Relaxed structures: Im-3 IrP3(110) on I-42d CuInSe2(110)

1 cell of IrP3(110) on 1 of CuInSe2(110), with [1-1-1] along [1-11]; the film is strained by +2.4% and +2.0% in the plane and −1.4% along its normal. The learned potential PET-MAD placed the film on the substrate, for up to three pairs of terminations. DFT then relaxed up to 6 Å on each side of the interface, with the rest of the substrate held and the rest of the film rigid, and the same atoms of each slab alone.

The interface (11 Cu, 11 In, 16 Ir, 48 P and 22 Se atoms), relaxed in r2SCAN+rVV10:
108
Lattice="7.1032 0 0 -2.3901 6.689 0 0 0 57.6" pbc="T T F"
Se 2.552 0.927 6.934
Se 4.715 4.078 7.101
Cu 2.667 3.074 7.823
In -1.908 6.515 7.806
Cu 3.309 0.126 9.043
Se 1.193 4.343 9.147
In 5.916 3.265 9.248
Se 5.732 0.689 9.379
Se 2.285 0.762 11.147
In 2.359 3.377 11.27
Cu 4.705 6.684 11.254
Se 4.801 4.273 11.405
Se 5.988 0.937 13.195
In 3.552 0 13.319
Cu -1.195 3.345 13.319
Se 1.099 4.08 13.442
Se 4.65 4.08 15.241
In 0 0 15.364
Cu 2.357 3.345 15.364
Se 2.436 0.937 15.488
Se 1.241 4.282 17.287
Cu 3.552 0 17.41
In -1.195 3.345 17.41
Se 5.845 0.735 17.534
Se 2.294 0.735 19.332
Cu 0 0 19.456
In 2.357 3.345 19.456
Se 4.793 4.282 19.579
Se 5.988 0.937 21.378
In 3.552 0 21.501
Cu -1.195 3.345 21.501
Se 1.099 4.08 21.625
Se 4.553 4.1 23.355
Cu 2.302 3.262 23.522
In -0.003 0.018 23.565
Se 2.459 0.881 23.694
In -1.196 3.385 25.428
Se 1.237 4.142 25.454
Cu 1.188 6.511 25.565
Se 5.824 0.779 25.743
Se 2.506 0.83 27.468
Cu 0.149 0.534 27.651
Se 4.973 4.562 27.673
In 1.669 3.377 28.083
Ir 3.003 5.591 28.781
P -0.499 4.391 29.266
P 0.909 6.313 29.313
P 6.646 0.602 29.835
P 2.018 2.677 30.691
P 3.267 4.51 30.717
P 5.361 1.669 31.326
Ir 3.138 0.74 31.4
Ir 5.511 4.078 31.377
P -1.434 6.456 31.437
P 0.585 3.657 32.225
P 1.869 5.519 32.256
P 6.74 0.711 33
P 2.982 1.904 33.433
P 4.358 3.844 33.429
Ir 0.779 2.403 34.211
Ir 3.138 5.752 34.21
P 4.327 0.963 34.981
P 5.689 2.898 34.982
P 1.923 4.104 35.41
P 0.964 1.156 36.197
P 4.38 6.002 36.195
Ir 3.161 0.731 37.011
P 3.332 3.113 37.041
Ir 5.514 4.076 37.011
P 0.595 5.041 36.972
P 5.359 0.303 37.819
P -0.447 2.147 37.82
P 2.006 4.047 38.606
P 1.989 0.501 39.035
P -1.766 5.258 39.034
Ir 0.784 2.406 39.803
Ir 3.143 5.747 39.803
P -0.42 4.307 40.572
P 0.942 6.243 40.573
P 6.669 0.76 41
P 2.023 2.657 41.785
P 3.32 4.501 41.787
Ir 3.158 0.731 42.601
P 5.341 1.697 42.562
Ir 5.517 4.075 42.602
P -1.414 6.457 42.632
P 0.612 3.647 43.41
P 1.909 5.492 43.41
P 6.753 0.702 44.197
P 2.981 1.914 44.624
P 4.345 3.845 44.625
Ir 0.786 2.403 45.394
Ir 3.14 5.75 45.394
P 4.319 0.954 46.188
P 5.684 2.913 46.185
P 1.908 4.114 46.605
P 1.015 1.144 47.344
P 4.411 5.983 47.313
P 0.54 5.045 48.148
Ir 3.151 0.706 48.224
Ir 5.46 4.103 48.197
P 3.273 3.128 48.272
P 5.527 0.211 48.941
P -0.468 2.154 48.918
P 1.851 4.067 49.785
P 4.953 5.663 50.104
P 1.808 0.493 50.171
Ir 0.744 2.355 50.715

The strained slab of Im-3 IrP3(110) alone (16 Ir and 48 P atoms), relaxed in r2SCAN+rVV10:
64
Lattice="7.1032 0 0 -2.3901 6.689 0 0 0 35.84" pbc="T T F"
Ir 3.077 5.669 6.988
P 0.929 6.069 7.485
P 0.007 4.049 7.579
P 6.701 0.595 7.91
P 1.793 2.743 8.755
P 3.26 4.448 8.777
P 5.351 1.612 9.43
Ir 3.101 0.693 9.485
Ir 5.501 4.014 9.495
P -1.453 6.393 9.554
P 0.541 3.652 10.396
P 1.848 5.516 10.351
P 6.713 0.669 11.115
P 2.937 1.877 11.525
P 4.304 3.806 11.531
Ir 0.735 2.376 12.336
Ir 3.094 5.725 12.32
P 4.279 0.931 13.092
P 5.641 2.866 13.094
P 1.875 4.073 13.521
P 0.916 1.125 14.309
P 4.332 5.97 14.306
Ir 3.113 0.699 15.123
Ir 5.467 4.044 15.122
P 0.547 5.009 15.083
P 3.285 3.081 15.153
P 5.311 0.271 15.931
P -0.495 2.116 15.931
P 1.958 4.015 16.718
P 1.941 0.469 17.146
P -1.813 5.226 17.145
Ir 0.736 2.374 17.915
Ir 3.095 5.715 17.915
P -0.468 4.275 18.683
P 0.895 6.211 18.684
P 6.621 0.728 19.112
P 1.976 2.626 19.897
P 3.273 4.469 19.899
Ir 3.11 0.7 20.712
P 5.293 1.665 20.674
Ir 5.47 4.044 20.713
P -1.462 6.425 20.744
P 0.565 3.616 21.521
P 1.862 5.46 21.522
P 6.705 0.671 22.308
P 2.933 1.882 22.736
P 4.297 3.813 22.737
Ir 0.738 2.371 23.506
Ir 3.093 5.719 23.505
P 4.272 0.922 24.299
P 5.637 2.881 24.297
P 1.86 4.082 24.716
P 4.363 5.952 25.424
P 0.968 1.113 25.456
Ir 3.104 0.674 26.336
Ir 5.413 4.071 26.309
P 0.492 5.013 26.259
P 3.225 3.096 26.384
P -0.516 2.122 27.03
P 5.479 0.179 27.053
P 1.803 4.035 27.896
P 4.906 5.632 28.215
P 1.76 0.461 28.283
Ir 0.696 2.324 28.826
